Relaxed surfaces of Ca10As2S7 (Cmc21)

Miller indices refer to the conventional cell with roughly a = 4.1 Å, b = 13.5 Å, c = 34.0 Å. A slab's termination, or an adsorbate's site, needn't be the most stable one. Unless it was free, the lattice is the bulk crystal's, which may come from another functional.

A (130) slab (16 As, 80 Ca and 56 S atoms), relaxed in r2SCAN with the first 80 atoms held:
152
Lattice="9.097 0 0 0 34.0873 0 0 0 29.8725" pbc="T T F"
Ca 8.299 5.075 11.9
Ca 5.307 22.119 11.937
S 8.272 29.833 11.875
S 5.334 12.79 11.961
S 5.538 4.286 12.146
Ca 2.586 13.663 12.219
Ca 5.568 28.923 12.174
As 2.669 23.237 12.294
Ca 2.784 3.482 12.399
S 2.83 28.098 12.441
S 8.959 14.451 12.499
Ca 8.972 23.835 12.511
S 0.073 2.522 12.69
Ca 0.058 27.378 12.676
Ca 6.242 15.364 12.785
Ca 6.442 1.723 12.966
S 3.511 16.177 13.058
As 6.631 25.904 13.138
S 3.713 0.858 13.241
Ca 0.778 17.061 13.33
Ca 3.787 25.622 13.309
Ca 0.993 0.017 13.525
Ca 7.081 8.579 13.546
S 7.156 17.902 13.614
As 4.237 8.86 13.717
S 7.358 33.22 13.797
Ca 4.427 18.767 13.888
Ca 4.626 32.408 14.07
Ca 1.714 10.335 14.178
S 1.699 19.565 14.165
Ca 1.896 6.791 14.344
S 8.039 11.054 14.414
S 1.909 31.495 14.356
Ca 8.084 20.526 14.456
As 8.2 6.193 14.56
Ca 8.283 30.707 14.636
Ca 5.3 11.879 14.681
S 5.331 21.329 14.709
Ca 5.562 5.075 14.918
S 5.535 29.833 14.893
S 2.597 12.79 14.979
Ca 2.57 22.119 14.955
S 2.801 4.286 15.164
Ca 8.946 13.663 15.237
Ca 2.831 28.923 15.192
As 9.029 23.237 15.312
Ca 0.047 3.482 15.417
S 6.222 14.451 15.517
Ca 6.235 23.835 15.529
S 0.093 28.098 15.458
S 6.433 2.522 15.708
Ca 6.418 27.378 15.694
Ca 3.505 15.364 15.803
Ca 3.705 1.723 15.984
S 0.774 16.177 16.076
As 3.894 25.904 16.156
S 0.976 0.858 16.259
Ca 7.138 17.061 16.348
Ca 1.05 25.622 16.327
Ca 7.353 0.017 16.543
Ca 4.344 8.579 16.564
S 4.419 17.902 16.632
As 1.5 8.86 16.735
S 4.621 33.22 16.814
Ca 1.689 18.767 16.906
Ca 1.889 32.408 17.087
Ca 8.074 10.335 17.196
S 8.059 19.565 17.183
Ca 8.256 6.791 17.362
S 5.302 11.054 17.432
S 8.269 31.495 17.374
Ca 5.347 20.526 17.473
As 5.463 6.193 17.578
Ca 2.563 11.879 17.699
S 2.594 21.329 17.727
Ca 5.546 30.707 17.653
Ca 2.825 5.075 17.936
S 2.798 29.833 17.911
S 8.957 12.79 17.997
Ca 8.93 22.119 17.973
Ca 3.332 8.546 7.472
As 0.538 8.974 7.665
As 4.632 6.146 8.265
Ca 7.147 10.369 8.275
Ca 7.431 6.783 8.382
S 4.363 11.017 8.368
Ca 1.62 11.842 8.715
Ca 1.986 5.013 8.933
S 8.025 12.832 8.99
S 8.304 4.275 9.116
Ca 5.284 13.658 9.315
Ca 5.543 3.463 9.437
S 2.573 14.461 9.49
S 2.826 2.488 9.689
Ca 8.961 15.358 9.878
Ca 0.093 1.71 10.05
S 6.222 16.201 10.052
S 6.458 0.85 10.236
Ca 3.492 17.045 10.419
Ca 0.719 8.586 10.514
Ca 3.735 0.012 10.603
S 0.775 17.919 10.61
As 6.955 8.789 10.707
S 0.999 33.204 10.801
Ca 7.146 18.751 10.973
S 4.421 19.589 11.147
Ca 7.361 32.424 11.144
Ca 4.649 6.775 11.21
Ca 4.429 10.319 11.157
S 4.65 31.482 11.347
S 1.663 11.056 11.417
As 1.864 6.194 11.516
Ca 1.701 20.52 11.52
Ca 8.039 11.897 11.68
S 8.009 21.351 11.663
Ca 1.931 30.711 11.703
S 0.123 4.307 18.209
Ca 6.2 13.668 18.169
Ca 0.093 28.94 18.192
Ca 6.43 3.477 18.352
As 6.268 23.237 18.356
S 3.481 14.439 18.525
S 6.469 28.1 18.456
S 3.71 2.545 18.726
Ca 0.771 15.381 18.728
Ca 3.483 23.819 18.663
Ca 3.703 27.362 18.715
Ca 0.986 1.707 18.9
S 7.133 16.16 19.072
As 1.176 25.833 19.165
S 7.357 0.876 19.263
Ca 4.397 17.055 19.269
Ca 7.412 25.63 19.358
Ca 4.64 0.002 19.454
S 1.674 17.893 19.636
Ca 8.039 18.754 19.823
S 1.909 33.244 19.82
Ca 8.268 32.401 19.995
S 5.306 19.532 20.183
Ca 2.589 20.506 20.436
S 5.558 31.505 20.382
Ca 2.848 30.702 20.558
S 8.925 21.319 20.757
Ca 6.145 22.057 20.94
S 0.107 29.875 20.882
Ca 6.511 28.885 21.157
Ca 0.7 23.827 21.491
S 3.768 28.061 21.505
As 3.5 23.189 21.607
Ca 0.985 27.413 21.598
As 7.594 26.018 22.207
Ca 4.8 25.589 22.4

A (001) slab (4 As, 20 Ca and 14 S atoms), relaxed in r2SCAN with the first 27 atoms held:
38
Lattice="4.0742 0 0 2.0371 6.7385 0 0 0 47.3195" pbc="T T F"
Ca 4.074 6.291 12.595
S 4.074 1.382 13.382
Ca 2.037 3.202 14.296
S 4.074 5.042 15.108
Ca 4.074 0.145 15.992
S 2.037 1.969 16.833
Ca 4.074 3.806 17.698
S 2.037 5.641 18.496
Ca 2.037 0.716 19.457
S 4.074 2.585 20.261
Ca 2.037 4.465 21.05
As 4.074 6.179 22.168
Ca 4.074 1.364 22.766
Ca 4.074 4.669 24.554
As 2.037 2.677 24.835
Ca 4.074 1.118 26.309
S 4.074 5.961 27.029
Ca 2.037 4.112 27.854
S 4.074 2.31 28.764
Ca 2.037 0.448 29.638
S 2.037 5.357 30.426
Ca 4.074 3.536 31.339
S 2.037 1.697 32.152
Ca 2.037 6.593 33.036
S 4.074 4.77 33.877
Ca 2.037 2.932 34.742
S 4.074 1.098 35.54
Ca 2.037 2.206 7.597
As 4.074 3.965 8.023
Ca 2.037 5.603 9.254
S 2.037 0.767 9.943
Ca 4.074 2.647 10.815
S 2.037 4.447 11.762
Ca 4.074 6.024 36.492
S 2.037 4.147 37.348
Ca 4.074 2.239 38.07
As 2.037 0.594 39.264
Ca 2.037 5.582 39.712
